Relaxed surfaces of ZnHgMg2Te4 (I-4)

Miller indices refer to the conventional cell with roughly a = 6.4 Å, c = 12.7 Å. A slab's termination, or an adsorbate's site, needn't be the most stable one. Unless it was free, the lattice is the bulk crystal's, which may come from another functional.

A (110) slab (3 Hg, 6 Mg, 12 Te and 3 Zn atoms), relaxed in r2SCAN+rVV10 with the first 8 atoms held:
24
Lattice="7.802 0 0 -2.6021 7.3553 0 0 0 25.6992" pbc="T T F"
Hg 3.901 0 11.749
Te 3.861 2.828 11.664
Mg -1.301 3.678 11.749
Te -1.381 6.45 11.835
Zn 0 0 14.001
Te 0.01 2.646 13.967
Mg 2.6 3.678 14.001
Te 2.708 6.464 14.035
Te -1.438 6.596 7.001
Te 3.703 2.882 7.145
Mg 3.553 0.241 7.808
Hg 6.138 3.984 7.839
Zn 2.652 3.631 9.418
Mg -2.555 7.33 9.424
Te 2.654 6.298 9.491
Te 0.138 2.763 9.566
Te -1.292 6.456 16.114
Te 3.872 2.762 16.305
Mg 1.341 7.324 16.346
Hg -1.185 3.603 16.382
Zn 2.255 3.957 17.943
Mg 7.467 0.258 17.969
Te 2.506 6.412 18.686
Te 0.056 2.865 18.775

A (100) slab (4 Hg, 8 Mg, 16 Te and 4 Zn atoms), relaxed in r2SCAN+rVV10:
32
Lattice="6.3694 0 0 0 12.7415 0 0 0 27.1316" pbc="T T F"
Te 2.28 2.144 7.254
Te 4.157 4.211 7.403
Hg 5.049 11.015 8.415
Mg 0.056 3.085 8.801
Mg 3.143 0.184 9.115
Zn 3.441 5.75 9.41
Te 4.776 7.82 10.052
Te 1.452 11.097 10.259
Te 5.028 1.501 10.596
Te 1.414 4.724 10.56
Mg 3.168 9.431 11.721
Mg 6.139 6.428 12.038
Zn 0.176 12.562 12.009
Hg 3.196 3.081 12.122
Te 4.8 11.107 13.353
Te 1.679 7.805 13.486
Te 1.505 1.434 13.646
Te 4.755 4.736 13.779
Hg 6.358 9.452 15.01
Mg 3.416 0.057 15.093
Zn 3.008 6.191 15.123
Mg 0.017 3.06 15.411
Te 4.526 7.872 16.536
Te 1.77 11.095 16.572
Te 1.732 4.727 16.873
Te 4.778 1.45 17.079
Zn 6.113 12.121 17.721
Mg 0.042 6.555 18.017
Mg 3.129 9.456 18.33
Hg 4.505 4.644 18.717
Te 5.397 10.582 19.729
Te 0.905 8.514 19.878

A (102) slab (5 Hg, 10 Mg, 20 Te and 5 Zn atoms), relaxed in r2SCAN+rVV10 with the first 8 atoms held:
40
Lattice="6.3694 0 0 0 18.0173 0 0 0 23.5172" pbc="T T F"
Hg 3.185 2.253 11.742
Te 1.629 4.616 11.733
Zn 3.185 6.757 11.742
Te 1.677 8.932 11.716
Mg 3.185 11.261 11.742
Mg 3.185 15.766 11.742
Te 1.508 17.992 11.664
Te 1.556 13.505 11.853
Te 1.442 4.487 7
Te 1.579 13.398 6.96
Te 1.467 9.16 7.052
Te 1.335 17.992 7.136
Mg 2.746 15.746 7.739
Mg 2.735 2.219 7.807
Hg 2.683 6.811 7.82
Zn 2.741 11.258 7.822
Mg 0.058 4.513 9.392
Mg 0.016 9.038 9.422
Hg 0.153 13.553 9.357
Zn 0.047 17.999 9.416
Te 4.906 2.175 9.479
Te 4.737 11.291 9.452
Te 4.834 15.855 9.497
Te 4.792 6.757 9.636
Te 4.746 6.762 13.895
Te 4.899 15.689 13.927
Te 4.848 11.33 13.974
Te 4.775 2.243 14.073
Mg 0.028 4.517 14.058
Hg 0.161 9.002 14.139
Zn 0.025 13.493 14.064
Mg 0.052 18.014 14.085
Zn 2.716 2.28 15.634
Hg 2.713 15.793 15.644
Mg 2.747 6.721 15.749
Mg 2.739 11.275 15.725
Te 1.304 13.518 16.348
Te 1.528 0.14 16.429
Te 1.484 4.401 16.409
Te 1.501 8.996 16.593

A (101) slab (6 Hg, 12 Mg, 24 Te and 6 Zn atoms), relaxed in r2SCAN+rVV10 with the first 26 atoms held:
48
Lattice="7.802 0 0 -2.6021 11.6293 0 0 0 31.4117" pbc="T T F"
Te -0.108 1.7 11.476
Te 2.492 7.515 11.476
Zn 5.202 1.163 12.188
Zn 0 6.977 12.188
Te 3.981 3.413 12.857
Te -1.221 9.228 12.857
Hg 1.301 2.907 13.612
Hg 3.901 8.721 13.612
Te -0.01 5.33 14.259
Te 2.59 11.144 14.259
Mg 5.202 4.651 15.037
Mg 0 10.466 15.037
Te 1.341 1.184 15.857
Te 3.941 6.999 15.857
Mg 6.503 0.581 16.461
Mg 1.301 6.395 16.461
Te 5.094 2.863 17.173
Te -0.108 8.677 17.173
Zn 2.602 2.325 17.885
Zn 5.202 8.14 17.885
Te 1.381 4.576 18.554
Te 3.981 10.39 18.554
Hg 6.503 4.069 19.31
Hg 1.301 9.884 19.31
Te 2.592 0.678 19.957
Te 5.192 6.492 19.957
Te 1.717 7.64 7.048
Hg -0.563 8.61 7.923
Te 2.553 4.405 8.365
Te 5.234 10.329 8.367
Hg 3.363 1.981 9.089
Mg 2.897 8.994 9.086
Mg 0.299 3.967 9.907
Te -1.325 6.104 10.059
Te 1.459 11.314 10.27
Mg 3.94 5.26 10.722
Mg -1.339 10.969 10.729
Mg 2.63 5.698 20.784
Mg -2.58 11.548 20.775
Te 1.14 8.027 21.434
Te 6.568 2.287 21.542
Mg 3.843 2.341 21.774
Mg -1.513 7.408 22.455
Zn 3.158 9.003 22.453
Zn -0.031 4.149 23.067
Te 2.547 4.259 23.117
Te 5.284 9.991 23.109
Te 6.299 5.63 24.406

A (110) slab (6 Hg, 12 Mg, 24 Te and 6 Zn atoms), relaxed in r2SCAN+rVV10:
48
Lattice="9.0077 0 0 0 12.7415 0 0 0 27.8997" pbc="T T F"
Te 6.628 1.547 6.931
Te 2.283 1.652 7.039
Zn 4.445 0.549 7.761
Mg 8.963 0.552 7.893
Hg 6.741 3.43 9.093
Te 0.056 4.953 9.092
Mg 2.243 3.294 9.317
Te 4.44 4.97 9.328
Te 4.523 11.146 9.333
Te 0.012 11.082 9.567
Mg 6.726 9.712 10.057
Hg 2.35 9.682 10.222
Te 2.161 1.454 11.533
Te 6.855 1.493 11.509
Zn 4.514 6.044 11.644
Mg 8.969 6.073 11.551
Mg 4.537 12.731 11.738
Te 6.659 7.66 11.779
Zn 8.977 12.705 11.772
Te 2.317 7.606 11.943
Mg 6.777 3.019 13.793
Hg 2.224 3.019 13.854
Te 4.539 4.684 13.922
Te 0.038 11.1 13.878
Te 8.97 4.729 14.022
Hg 6.784 9.39 14.046
Te 4.469 11.055 13.978
Mg 2.231 9.39 14.107
Te 6.691 1.235 15.957
Te 2.348 1.289 16.121
Zn 0.031 6.334 16.128
Mg 4.47 6.36 16.162
Mg 0.039 12.444 16.349
Zn 4.493 12.414 16.256
Te 6.846 7.825 16.367
Te 2.153 7.864 16.391
Hg 6.658 3.311 17.678
Mg 2.282 3.341 17.843
Te 8.996 4.712 18.333
Te 4.485 4.775 18.566
Mg 6.765 9.665 18.582
Te 4.568 11.341 18.572
Hg 2.267 9.801 18.807
Te 8.952 11.323 18.807
Mg 0.045 6.923 20.007
Zn 4.563 6.92 20.139
Te 6.725 8.023 20.861
Te 2.38 7.917 20.969
